Relaxed structures from a DFT study of Cl on Se's site in free-standing monolayer MoSSe (Janus 2H)

They can include metastable forms and reference structures, such as a clean host or a free molecule. Learned potentials proposed many of the starting structures, and made any amorphous part.

A slab (ClMo36S36Se35, charge -1), relaxed in HSE06:
108
Lattice="19.289 0 0 -9.6445 16.7047 0 0 0 19" pbc="T T F"
Cl -0.264 1.705 7.715
Se 12.844 1.85 7.976
Se 6.411 1.862 8.019
Se 9.633 1.855 7.998
Se 16.044 1.853 7.955
Se 4.808 4.632 8.049
Se 8.025 4.638 8.01
Se 11.244 4.638 7.986
Se 14.463 4.636 7.962
Se -1.572 4.651 7.964
Se -3.203 7.422 7.978
Se 0.018 7.407 8.008
Se 3.211 7.404 8.019
Se 6.422 7.414 8.01
Se 9.638 7.421 7.991
Se 12.86 7.424 7.977
Se -4.819 10.211 7.979
Se -1.601 10.207 7.985
Se 1.609 10.199 8.001
Se 4.816 10.199 7.997
Se 8.031 10.203 7.986
Se 11.252 10.209 7.977
Se -6.426 13.004 7.978
Se -3.212 12.999 7.986
Se -0.001 12.992 7.992
Se 3.208 12.987 7.989
Se 6.417 12.983 7.975
Se 9.64 12.992 7.962
Se -8.009 15.803 7.965
Se -4.827 15.8 8.009
Se -1.614 15.783 8.001
Se 1.599 15.774 7.99
Se 4.811 15.77 7.969
Se 8.02 15.753 7.956
Se 3.151 1.893 8.075
Se 1.608 4.564 8.076
Mo 16.071 -0.001 9.636
Mo -0.017 0.051 9.59
Mo -1.574 2.745 9.589
Mo 14.458 2.783 9.648
Mo 16.075 5.548 9.641
Mo 8.031 13.914 9.648
Mo 11.235 13.932 9.641
Mo 3.219 0.007 9.703
Mo 6.434 0 9.695
Mo 4.835 2.776 9.731
Mo 8.04 2.781 9.691
Mo 11.252 2.781 9.669
Mo 0.007 5.567 9.702
Mo 3.214 5.583 9.731
Mo 6.434 5.571 9.704
Mo 9.647 5.568 9.676
Mo 12.864 5.565 9.656
Mo -4.819 8.349 9.656
Mo -1.602 8.353 9.668
Mo 1.61 8.355 9.694
Mo 4.821 8.356 9.691
Mo 8.038 8.355 9.676
Mo 11.254 8.354 9.661
Mo -6.431 11.141 9.657
Mo -3.214 11.137 9.663
Mo 0 11.137 9.675
Mo 3.214 11.139 9.678
Mo 6.427 11.139 9.669
Mo 9.644 11.142 9.656
Mo -4.819 13.925 9.669
Mo -1.606 13.92 9.675
Mo 1.607 13.92 9.673
Mo 4.82 13.922 9.662
Mo 0.002 16.703 9.678
Mo 3.215 16.702 9.662
Mo 1.662 2.813 9.885
S 16.107 1.869 11.134
S -1.619 4.585 11.148
S -8.091 15.795 11.148
S 8.065 15.8 11.133
S -0.02 1.845 11.18
S 6.455 1.847 11.224
S 9.656 1.853 11.195
S 12.868 1.854 11.177
S 4.835 4.647 11.232
S 8.051 4.641 11.205
S 11.264 4.64 11.181
S 14.476 4.634 11.165
S -3.213 7.403 11.165
S -0.011 7.431 11.203
S 6.437 7.436 11.205
S 9.653 7.429 11.186
S 12.865 7.422 11.172
S 3.219 7.45 11.224
S -4.825 10.207 11.172
S -1.613 10.208 11.183
S 1.605 10.218 11.198
S 4.825 10.22 11.195
S 8.042 10.219 11.181
S 11.253 10.215 11.172
S -6.447 13.005 11.165
S -3.217 12.988 11.184
S 0 12.992 11.19
S 3.218 12.999 11.187
S 6.432 13.002 11.177
S 9.644 13.004 11.166
S -4.82 15.763 11.204
S -1.599 15.769 11.199
S 1.615 15.776 11.187
S 4.833 15.783 11.171
S 3.273 1.822 11.285
S 1.606 4.706 11.284

A slab (ClMo36S36Se35, charge -1), relaxed in HSE06:
108
Lattice="19.289 0 0 -9.6445 16.7047 0 0 0 19" pbc="T T F"
Cl 0 1.666 7.741
Se 3.185 1.878 8.049
Se 6.421 1.859 8.019
Se 9.645 1.857 8.015
Se 12.868 1.859 8.018
Se 16.104 1.879 8.049
Se -1.59 4.623 8.039
Se 1.589 4.623 8.039
Se 4.812 4.631 8.034
Se 8.033 4.636 8.019
Se 11.256 4.636 8.019
Se 14.477 4.631 8.034
Se -3.21 7.417 8.015
Se 0 7.423 8.019
Se 3.211 7.417 8.015
Se 6.426 7.415 8.013
Se 9.645 7.416 8.011
Se 12.863 7.415 8.013
Se -4.819 10.203 8.003
Se -1.606 10.208 8.004
Se 1.607 10.208 8.003
Se 4.82 10.203 8.002
Se 8.035 10.199 8
Se 11.255 10.199 8
Se -6.423 12.987 7.993
Se -3.211 12.994 7.998
Se 0 12.995 8.001
Se 3.212 12.994 7.997
Se 6.424 12.987 7.993
Se 9.645 12.98 7.982
Se -8.022 15.762 7.98
Se -4.821 15.782 8.001
Se -1.608 15.782 8.008
Se 1.609 15.782 8.008
Se 4.821 15.782 8.001
Se 8.023 15.762 7.98
Mo 0.001 0.004 9.621
Mo 4.83 2.773 9.718
Mo 8.037 2.779 9.7
Mo 11.252 2.779 9.7
Mo 14.459 2.774 9.717
Mo -3.21 5.579 9.711
Mo 0 5.583 9.713
Mo 3.21 5.579 9.711
Mo 6.429 5.567 9.703
Mo 9.645 5.564 9.697
Mo 12.86 5.567 9.703
Mo 8.036 8.35 9.689
Mo 11.253 8.35 9.689
Mo -4.821 8.355 9.692
Mo -1.608 8.363 9.694
Mo 1.608 8.363 9.694
Mo 4.822 8.355 9.691
Mo -6.429 11.136 9.679
Mo -3.214 11.14 9.682
Mo 0 11.142 9.684
Mo 3.214 11.141 9.682
Mo 6.43 11.136 9.679
Mo 9.645 11.133 9.676
Mo -4.819 13.92 9.677
Mo -1.607 13.921 9.684
Mo 1.608 13.921 9.684
Mo 4.819 13.92 9.677
Mo 8.043 13.913 9.665
Mo 11.247 13.913 9.665
Mo -6.437 16.687 9.682
Mo -3.215 16.703 9.693
Mo 0 16.702 9.692
Mo 3.215 16.703 9.692
Mo 6.437 16.687 9.681
Mo 1.638 2.83 9.791
Mo 17.651 2.83 9.791
S 0 1.848 11.191
S 3.235 1.825 11.243
S 6.439 1.844 11.222
S 9.645 1.849 11.213
S 12.85 1.844 11.222
S 16.054 1.825 11.243
S 4.822 4.64 11.22
S 8.038 4.637 11.214
S 11.251 4.637 11.214
S 14.467 4.641 11.22
S -3.216 7.442 11.215
S 0 7.448 11.215
S 3.217 7.442 11.215
S 6.429 7.429 11.209
S 9.645 7.425 11.206
S 12.86 7.429 11.209
S -4.823 10.216 11.199
S -1.608 10.221 11.203
S 1.609 10.221 11.203
S 4.823 10.216 11.199
S 8.038 10.211 11.196
S 11.252 10.211 11.196
S -6.434 12.997 11.188
S -3.216 12.994 11.197
S 0 12.996 11.2
S 3.217 12.995 11.197
S 6.435 12.997 11.188
S 9.645 12.991 11.186
S -8.071 15.778 11.168
S -4.828 15.766 11.2
S -1.608 15.771 11.205
S 1.608 15.771 11.205
S 4.829 15.767 11.2
S 8.072 15.778 11.167
S -1.615 4.683 11.259
S 1.615 4.683 11.259

A slab (ClMo36S36Se35, charge -2, net moment 1 μB), relaxed in HSE06:
108
Lattice="19.289 0 0 -9.6445 16.7047 0 0 0 19" pbc="T T F"
Cl -0.008 1.673 7.729
Se 3.186 1.877 8.047
Se 6.424 1.859 8.021
Se 9.649 1.857 8.025
Se 12.87 1.859 8.032
Se 4.812 4.633 8.037
Se 8.035 4.637 8.026
Se 11.26 4.636 8.03
Se 14.479 4.63 8.048
Se -3.208 7.413 8.03
Se 0 7.416 8.03
Se 3.208 7.415 8.024
Se 6.425 7.416 8.019
Se 9.646 7.416 8.019
Se 12.866 7.413 8.023
Se -4.818 10.201 8.012
Se -1.604 10.203 8.016
Se 1.607 10.204 8.016
Se 4.82 10.204 8.012
Se 8.034 10.201 8.009
Se 11.255 10.199 8.009
Se -6.424 12.988 8
Se -3.209 12.99 8.007
Se 0.003 12.993 8.014
Se 3.213 12.993 8.012
Se 6.423 12.99 8.005
Se 9.643 12.984 7.99
Se -8.026 15.767 7.986
Se -4.819 15.782 8.007
Se -1.605 15.78 8.017
Se 1.612 15.781 8.022
Se 4.822 15.784 8.017
Se 8.019 15.767 7.993
Se 16.102 1.877 8.06
Se -1.592 4.616 8.055
Se 1.589 4.616 8.05
Mo 0 0.019 9.623
Mo 6.43 0 9.694
Mo 12.861 0 9.705
Mo 4.83 2.774 9.717
Mo 8.037 2.779 9.703
Mo 11.254 2.779 9.709
Mo 14.461 2.773 9.731
Mo -3.208 5.575 9.724
Mo -0.001 5.579 9.726
Mo 3.211 5.574 9.716
Mo 6.428 5.567 9.705
Mo 9.645 5.565 9.705
Mo 12.862 5.568 9.713
Mo 8.036 8.349 9.693
Mo 11.255 8.349 9.695
Mo -4.821 8.353 9.703
Mo -1.603 8.358 9.705
Mo 1.605 8.357 9.703
Mo 4.822 8.353 9.699
Mo -6.428 11.137 9.685
Mo -3.214 11.137 9.69
Mo 0.001 11.139 9.696
Mo 3.216 11.137 9.692
Mo 6.429 11.137 9.686
Mo 9.645 11.136 9.683
Mo -4.818 13.92 9.683
Mo -1.607 13.919 9.691
Mo 1.609 13.919 9.694
Mo 4.82 13.92 9.691
Mo 8.043 13.916 9.672
Mo 11.246 13.917 9.668
Mo -6.437 16.693 9.683
Mo 0.001 16.702 9.702
Mo 6.437 16.693 9.695
Mo 1.647 2.818 9.796
Mo 17.644 2.822 9.805
S 3.241 1.826 11.247
S 6.439 1.845 11.221
S 12.848 1.845 11.232
S 0.003 1.853 11.196
S 9.643 1.852 11.217
S 4.824 4.639 11.22
S 8.035 4.636 11.215
S 11.252 4.637 11.22
S 14.467 4.642 11.23
S -3.214 7.44 11.223
S 0.002 7.444 11.227
S 3.216 7.437 11.218
S 6.431 7.426 11.211
S 9.645 7.428 11.209
S 12.858 7.429 11.216
S -4.823 10.218 11.205
S -1.609 10.218 11.21
S 1.611 10.216 11.209
S 4.826 10.215 11.205
S 8.037 10.211 11.198
S 11.253 10.212 11.198
S -6.437 12.999 11.189
S -3.216 12.992 11.2
S 0 12.996 11.206
S 3.216 12.991 11.205
S 6.439 12.996 11.194
S 9.647 12.996 11.189
S -8.072 15.785 11.165
S -4.828 15.77 11.198
S -1.611 15.771 11.208
S 1.609 15.77 11.213
S 4.829 15.768 11.21
S 8.076 15.784 11.171
S 16.052 1.826 11.259
S -1.614 4.681 11.271
S 1.618 4.678 11.264

A slab (ClMo36S36Se35, charge +1), relaxed in HSE06:
108
Lattice="19.289 0 0 -9.6445 16.7047 0 0 0 19" pbc="T T F"
Se 3.214 1.857 7.902
Se 6.432 1.855 7.899
Se 9.644 1.855 7.901
Se 12.856 1.855 7.899
Se 16.074 1.857 7.902
Se -1.609 4.638 7.902
Se 1.608 4.639 7.902
Se 4.827 4.643 7.895
Se 8.038 4.64 7.897
Se 11.25 4.64 7.897
Se 14.461 4.642 7.895
Se -3.216 7.427 7.899
Se -0.001 7.413 7.907
Se 3.215 7.427 7.899
Se 6.43 7.425 7.897
Se 9.644 7.424 7.897
Se 12.858 7.425 7.897
Se -4.822 10.208 7.9
Se -1.607 10.206 7.904
Se 1.606 10.206 7.904
Se 4.821 10.208 7.901
Se 8.036 10.206 7.897
Se 11.252 10.206 7.897
Se -6.428 12.99 7.899
Se -3.217 12.994 7.904
Se -0.001 12.992 7.906
Se 3.215 12.993 7.904
Se 6.427 12.99 7.899
Se 9.644 12.986 7.895
Se -8.039 15.776 7.902
Se -4.832 15.781 7.907
Se -1.61 15.776 7.904
Se 1.609 15.776 7.904
Se 4.83 15.781 7.907
Se 8.038 15.776 7.902
Cl 0 1.856 8.012
Mo 3.197 0.01 9.59
Mo 6.425 0.004 9.586
Mo 9.644 0.001 9.586
Mo 12.863 0.004 9.586
Mo 16.09 0.009 9.59
Mo 1.609 2.785 9.588
Mo 4.821 2.786 9.579
Mo 8.036 2.786 9.583
Mo 11.252 2.786 9.583
Mo 14.467 2.786 9.579
Mo 17.679 2.784 9.588
Mo -0.001 5.547 9.59
Mo 3.215 5.566 9.579
Mo 6.431 5.569 9.58
Mo 9.644 5.568 9.581
Mo 12.857 5.569 9.58
Mo 16.073 5.566 9.579
Mo -1.61 8.346 9.586
Mo 1.609 8.346 9.586
Mo 14.464 8.35 9.582
Mo 4.824 8.35 9.583
Mo 8.037 8.352 9.581
Mo 11.251 8.352 9.58
Mo -3.217 11.135 9.586
Mo -0.001 11.133 9.588
Mo 3.216 11.135 9.586
Mo 6.432 11.135 9.583
Mo 9.644 11.134 9.58
Mo 12.856 11.135 9.582
Mo -4.829 13.922 9.586
Mo -1.61 13.921 9.588
Mo 1.609 13.921 9.588
Mo 4.827 13.921 9.586
Mo 8.039 13.92 9.579
Mo 11.249 13.92 9.579
Mo 9.644 16.702 9.588
S 0 1.856 11.105
S 3.21 1.874 11.104
S 6.428 1.861 11.099
S 9.644 1.859 11.1
S 12.86 1.861 11.099
S 16.078 1.873 11.104
S -1.621 4.627 11.104
S 1.62 4.627 11.104
S 4.825 4.642 11.097
S 8.038 4.642 11.098
S 11.251 4.642 11.098
S 14.463 4.642 11.097
S -3.219 7.42 11.099
S -0.001 7.413 11.1
S 3.218 7.42 11.099
S 6.432 7.423 11.098
S 9.644 7.424 11.097
S 12.856 7.423 11.098
S -4.826 10.206 11.099
S -1.61 10.204 11.102
S 1.608 10.204 11.102
S 4.825 10.206 11.1
S 8.038 10.206 11.098
S 11.25 10.206 11.098
S -6.436 12.991 11.099
S -3.22 12.992 11.102
S -0.001 12.992 11.102
S 3.218 12.992 11.102
S 6.434 12.991 11.099
S 9.644 12.988 11.097
S -8.056 15.771 11.104
S -4.832 15.781 11.101
S -1.611 15.779 11.102
S 1.609 15.779 11.102
S 4.83 15.781 11.101
S 8.054 15.771 11.104

A slab (ClMo36S36Se35, net moment 1 μB), relaxed in HSE06:
108
Lattice="19.289 0 0 -9.6445 16.7047 0 0 0 19" pbc="T T F"
Cl 0.121 1.784 7.847
Se 3.228 1.855 7.882
Se 6.437 1.853 7.89
Se 9.649 1.855 7.9
Se 12.866 1.86 7.911
Se 16.098 1.872 7.943
Se -1.61 4.612 7.941
Se 1.599 4.647 7.884
Se 4.829 4.639 7.88
Se 8.044 4.637 7.893
Se 11.26 4.638 7.907
Se 14.474 4.635 7.93
Se -3.216 7.416 7.911
Se -0.007 7.42 7.9
Se 3.213 7.426 7.885
Se 6.433 7.422 7.886
Se 9.65 7.42 7.895
Se 12.864 7.417 7.907
Se -4.821 10.203 7.9
Se -1.611 10.204 7.899
Se 1.603 10.209 7.889
Se 4.821 10.207 7.885
Se 8.039 10.204 7.886
Se 11.257 10.202 7.893
Se -6.424 12.986 7.89
Se -3.215 12.991 7.896
Se -0.003 12.993 7.895
Se 3.211 12.994 7.889
Se 6.426 12.991 7.884
Se 9.648 12.985 7.879
Se -8.031 15.764 7.882
Se -4.825 15.777 7.892
Se -1.608 15.776 7.896
Se 1.609 15.78 7.9
Se 4.822 15.783 7.9
Se 8.026 15.778 7.884
Mo 0.003 0.001 9.548
Mo 1.605 2.778 9.548
Mo 3.205 0.005 9.568
Mo 6.426 0.001 9.576
Mo 9.642 -0.001 9.581
Mo 12.857 -0.001 9.587
Mo 4.824 2.784 9.565
Mo 8.036 2.783 9.577
Mo 11.249 2.781 9.59
Mo 14.456 2.775 9.612
Mo -3.213 5.581 9.611
Mo 0.013 5.568 9.587
Mo 3.218 5.561 9.56
Mo 6.431 5.566 9.569
Mo 9.644 5.566 9.581
Mo 12.857 5.568 9.597
Mo 4.823 8.35 9.567
Mo -4.823 8.355 9.589
Mo -1.609 8.353 9.587
Mo 1.608 8.354 9.572
Mo 8.038 8.35 9.571
Mo 11.252 8.351 9.581
Mo -6.43 11.136 9.577
Mo -3.216 11.138 9.581
Mo 0 11.136 9.576
Mo 3.214 11.135 9.569
Mo 6.431 11.134 9.567
Mo 9.646 11.134 9.569
Mo -8.037 13.917 9.565
Mo -4.826 13.922 9.575
Mo -1.61 13.921 9.578
Mo 1.606 13.919 9.576
Mo 4.82 13.918 9.571
Mo 8.044 13.918 9.56
Mo 6.436 16.691 9.587
Mo 17.625 2.819 9.705
S 12.842 1.847 11.115
S -0.002 1.855 11.081
S 3.2 1.871 11.077
S 6.423 1.857 11.089
S 9.637 1.853 11.099
S 1.625 4.618 11.077
S 4.822 4.639 11.082
S 8.032 4.64 11.092
S 11.244 4.639 11.105
S 14.461 4.643 11.118
S -3.217 7.442 11.114
S 0.01 7.43 11.097
S 3.217 7.417 11.08
S 6.429 7.423 11.084
S 9.641 7.425 11.093
S 12.855 7.43 11.105
S -4.825 10.215 11.099
S -1.606 10.213 11.097
S 1.611 10.208 11.088
S 4.824 10.206 11.082
S 8.037 10.208 11.084
S 11.249 10.211 11.091
S -6.435 12.995 11.089
S -3.219 12.996 11.094
S -0.001 12.992 11.092
S 3.216 12.988 11.088
S 6.436 12.992 11.079
S 9.644 12.991 11.081
S -8.059 15.78 11.077
S -4.832 15.781 11.088
S -1.613 15.776 11.094
S 1.603 15.771 11.097
S 4.822 15.763 11.096
S 8.064 15.77 11.077
S 16.034 1.827 11.152
S -1.604 4.69 11.153

A slab (ClMo36S36Se35, net moment 1 μB), relaxed in HSE06:
108
Lattice="19.289 0 0 -9.6445 16.7047 0 0 0 19" pbc="T T F"
Cl 0.121 1.785 7.847
Se 3.228 1.856 7.883
Se 6.436 1.854 7.891
Se 9.648 1.857 7.901
Se 12.865 1.861 7.911
Se 16.097 1.873 7.943
Se -1.61 4.613 7.942
Se 1.599 4.649 7.885
Se 4.829 4.641 7.881
Se 8.044 4.639 7.894
Se 11.259 4.639 7.907
Se 14.473 4.636 7.93
Se -3.216 7.417 7.911
Se -0.007 7.421 7.901
Se 3.213 7.428 7.886
Se 6.433 7.424 7.887
Se 9.65 7.421 7.896
Se 12.864 7.419 7.907
Se -4.821 10.205 7.901
Se -1.611 10.206 7.901
Se 1.603 10.21 7.89
Se 4.821 10.209 7.886
Se 8.039 10.206 7.887
Se 11.256 10.203 7.894
Se -6.424 12.988 7.891
Se -3.216 12.993 7.897
Se -0.003 12.994 7.896
Se 3.211 12.995 7.89
Se 6.426 12.992 7.886
Se 9.648 12.986 7.881
Se -8.03 15.765 7.883
Se -4.825 15.778 7.893
Se -1.608 15.777 7.897
Se 1.608 15.781 7.901
Se 4.822 15.784 7.901
Se 8.026 15.779 7.885
Mo 0.003 0.003 9.549
Mo 1.605 2.779 9.548
Mo 3.205 0.006 9.57
Mo 6.426 0.002 9.577
Mo 9.641 0 9.582
Mo 12.857 0 9.588
Mo 4.824 2.785 9.566
Mo 8.036 2.784 9.578
Mo 11.249 2.783 9.59
Mo 14.456 2.776 9.611
Mo -3.213 5.582 9.611
Mo 0.013 5.569 9.588
Mo 3.218 5.563 9.561
Mo 6.431 5.568 9.57
Mo 9.644 5.568 9.582
Mo 12.857 5.57 9.597
Mo -4.823 8.356 9.59
Mo -1.609 8.355 9.588
Mo 1.608 8.355 9.573
Mo 4.823 8.351 9.568
Mo 8.038 8.352 9.572
Mo 11.252 8.353 9.582
Mo -6.43 11.138 9.578
Mo -3.216 11.139 9.582
Mo -0.001 11.138 9.578
Mo 3.214 11.137 9.57
Mo 6.431 11.136 9.568
Mo 9.645 11.136 9.57
Mo -8.037 13.919 9.566
Mo -4.826 13.923 9.577
Mo -1.61 13.922 9.58
Mo 1.606 13.921 9.578
Mo 4.82 13.919 9.572
Mo 8.043 13.92 9.561
Mo 6.436 16.692 9.588
Mo 17.624 2.819 9.705
S 12.842 1.849 11.115
S -0.002 1.857 11.081
S 3.199 1.873 11.078
S 6.423 1.859 11.091
S 9.637 1.855 11.099
S 1.625 4.619 11.078
S 4.822 4.64 11.083
S 8.032 4.641 11.092
S 11.244 4.641 11.105
S 14.461 4.644 11.118
S -3.217 7.443 11.115
S 0.01 7.431 11.097
S 3.217 7.419 11.081
S 6.428 7.424 11.085
S 9.641 7.427 11.094
S 12.855 7.431 11.105
S -4.825 10.216 11.099
S -1.606 10.214 11.098
S 1.611 10.21 11.089
S 4.824 10.208 11.083
S 8.037 10.209 11.085
S 11.248 10.212 11.092
S -6.435 12.997 11.091
S -3.219 12.997 11.096
S -0.001 12.993 11.094
S 3.216 12.989 11.089
S 6.436 12.993 11.081
S 9.644 12.993 11.083
S -8.059 15.781 11.078
S -4.833 15.783 11.09
S -1.613 15.778 11.096
S 1.603 15.773 11.098
S 4.822 15.765 11.097
S 8.064 15.772 11.078
S 16.033 1.828 11.153
S -1.604 4.691 11.153

A slab (ClMo36S36Se35, charge -1, net moment 2 μB), relaxed in HSE06:
108
Lattice="19.289 0 0 -9.6445 16.7047 0 0 0 19" pbc="T T F"
Cl 0.001 1.68 7.752
Se 3.188 1.877 8.036
Se 6.422 1.859 8.007
Se 9.644 1.858 8.004
Se 12.866 1.859 8.007
Se 16.101 1.877 8.036
Se -1.593 4.622 8.033
Se 1.592 4.623 8.031
Se 4.813 4.633 8.023
Se 8.033 4.637 8.008
Se 11.255 4.637 8.008
Se 14.476 4.633 8.024
Se -3.211 7.417 8.006
Se -0.001 7.423 8.01
Se 3.21 7.418 8.006
Se 6.425 7.416 8.003
Se 9.644 7.417 8.001
Se 12.863 7.416 8.003
Se -4.82 10.204 7.994
Se -1.607 10.208 7.995
Se 1.606 10.209 7.994
Se 4.819 10.204 7.993
Se 8.034 10.201 7.991
Se 11.254 10.201 7.991
Se -6.424 12.988 7.985
Se -3.212 12.994 7.989
Se -0.001 12.996 7.992
Se 3.211 12.994 7.989
Se 6.423 12.989 7.984
Se 9.644 12.983 7.974
Se -8.023 15.765 7.974
Se -4.821 15.782 7.992
Se -1.609 15.781 7.998
Se 1.608 15.781 7.998
Se 4.82 15.783 7.992
Se 8.022 15.765 7.973
Mo -0.001 0.004 9.616
Mo 6.43 -0.002 9.683
Mo 12.858 -0.002 9.683
Mo 4.831 2.774 9.705
Mo 8.037 2.78 9.689
Mo 11.251 2.78 9.689
Mo 14.457 2.774 9.706
Mo -3.212 5.579 9.702
Mo 0 5.587 9.705
Mo 3.211 5.579 9.701
Mo 6.429 5.567 9.692
Mo 9.644 5.565 9.687
Mo 12.859 5.567 9.692
Mo -4.822 8.356 9.682
Mo -1.608 8.364 9.685
Mo 1.607 8.364 9.685
Mo 4.821 8.356 9.682
Mo 8.036 8.351 9.679
Mo 11.252 8.351 9.679
Mo -6.43 11.137 9.671
Mo -3.215 11.141 9.674
Mo -0.001 11.142 9.675
Mo 3.214 11.141 9.673
Mo 6.429 11.137 9.67
Mo 9.644 11.134 9.667
Mo -4.819 13.921 9.669
Mo -1.608 13.922 9.674
Mo 1.607 13.922 9.674
Mo 4.818 13.921 9.669
Mo 8.041 13.915 9.657
Mo 11.247 13.915 9.657
Mo -6.435 16.69 9.674
Mo -0.001 16.703 9.682
Mo 6.434 16.69 9.674
Mo 1.644 2.824 9.78
Mo 17.643 2.824 9.782
S 3.239 1.828 11.234
S 6.44 1.845 11.211
S 9.644 1.85 11.202
S 12.847 1.845 11.211
S 16.048 1.827 11.235
S 0 1.852 11.182
S 4.823 4.641 11.21
S 8.038 4.638 11.204
S 11.25 4.637 11.204
S 14.465 4.641 11.21
S -1.615 4.684 11.248
S 1.615 4.683 11.247
S -3.217 7.442 11.206
S 0 7.45 11.208
S 3.216 7.442 11.205
S 6.429 7.429 11.199
S 9.644 7.426 11.196
S 12.859 7.429 11.199
S -4.824 10.216 11.19
S -1.609 10.222 11.194
S 1.608 10.222 11.194
S 4.823 10.216 11.19
S 8.037 10.212 11.187
S 11.251 10.212 11.187
S -6.435 12.997 11.179
S -3.217 12.995 11.188
S -0.001 12.996 11.19
S 3.215 12.995 11.188
S 6.434 12.997 11.179
S 9.644 12.993 11.178
S -8.07 15.779 11.161
S -4.827 15.767 11.191
S -1.608 15.772 11.195
S 1.607 15.772 11.195
S 4.826 15.767 11.191
S 8.069 15.779 11.161

A slab (ClMo36S36Se35, charge +1), relaxed in rev-vdW-DF2:
108
Lattice="19.416 0 0 -9.708 16.8147 0 0 0 19" pbc="T T F"
Se 3.234 1.87 7.886
Se 6.472 1.868 7.881
Se 9.706 1.868 7.878
Se 12.941 1.867 7.873
Se 16.183 1.87 7.878
Se -1.618 4.669 7.88
Se 1.62 4.668 7.883
Se 4.858 4.673 7.876
Se 8.09 4.67 7.875
Se 11.323 4.671 7.872
Se 14.557 4.674 7.869
Se -3.237 7.477 7.874
Se 0 7.462 7.885
Se 3.237 7.475 7.878
Se 6.473 7.473 7.875
Se 9.707 7.473 7.873
Se 12.942 7.476 7.872
Se -4.855 10.278 7.878
Se -1.618 10.275 7.881
Se 1.617 10.274 7.881
Se 4.854 10.275 7.878
Se 8.09 10.273 7.874
Se 11.326 10.275 7.875
Se -6.471 13.077 7.88
Se -3.24 13.082 7.884
Se -0.001 13.079 7.883
Se 3.238 13.08 7.881
Se 6.472 13.075 7.876
Se 9.709 13.072 7.874
Se -8.091 15.882 7.885
Se -4.866 15.888 7.89
Se -1.623 15.882 7.884
Se 1.619 15.881 7.88
Se 4.865 15.885 7.883
Se 8.096 15.88 7.881
Cl 0 1.868 8.001
Mo 0 0 9.596
Mo 3.218 0.011 9.601
Mo 6.466 0.005 9.592
Mo 9.708 0.002 9.588
Mo 12.95 0.005 9.585
Mo 16.199 0.01 9.592
Mo -1.619 2.804 9.593
Mo 1.618 2.804 9.596
Mo 4.852 2.806 9.586
Mo 8.089 2.805 9.586
Mo 11.327 2.805 9.582
Mo 14.564 2.805 9.576
Mo -0.001 5.586 9.595
Mo 3.237 5.603 9.584
Mo 6.474 5.606 9.584
Mo 9.708 5.605 9.582
Mo 12.942 5.606 9.579
Mo 16.178 5.604 9.578
Mo -1.62 8.402 9.587
Mo 1.62 8.402 9.588
Mo 4.856 8.405 9.585
Mo 8.091 8.406 9.583
Mo 11.325 8.406 9.582
Mo 14.559 8.406 9.583
Mo -3.239 11.209 9.588
Mo 0 11.208 9.589
Mo 3.239 11.209 9.587
Mo 6.475 11.208 9.585
Mo 9.708 11.207 9.583
Mo 12.94 11.209 9.586
Mo -4.862 14.015 9.592
Mo -1.621 14.014 9.591
Mo 1.621 14.014 9.589
Mo 4.862 14.014 9.586
Mo 8.094 14.011 9.581
Mo 11.322 14.012 9.585
S -0.001 1.869 11.131
S 3.231 1.887 11.131
S 6.471 1.875 11.123
S 9.709 1.872 11.119
S 12.947 1.874 11.116
S 16.182 1.886 11.124
S -1.634 4.66 11.125
S 1.63 4.66 11.128
S 4.858 4.674 11.121
S 8.092 4.673 11.119
S 11.326 4.673 11.116
S 14.558 4.673 11.113
S -3.241 7.469 11.117
S -0.001 7.465 11.121
S 3.24 7.47 11.121
S 6.475 7.473 11.119
S 9.709 7.472 11.117
S 12.941 7.472 11.116
S -4.857 10.273 11.119
S -1.62 10.272 11.121
S 1.62 10.273 11.121
S 4.857 10.274 11.12
S 8.092 10.272 11.119
S 11.324 10.272 11.119
S -6.479 13.076 11.123
S -3.24 13.078 11.124
S 0.001 13.079 11.122
S 3.241 13.08 11.12
S 6.478 13.076 11.119
S 9.707 13.072 11.119
S -8.108 15.875 11.13
S -4.862 15.886 11.126
S -1.62 15.885 11.123
S 1.622 15.885 11.12
S 4.864 15.886 11.118
S 8.107 15.875 11.126
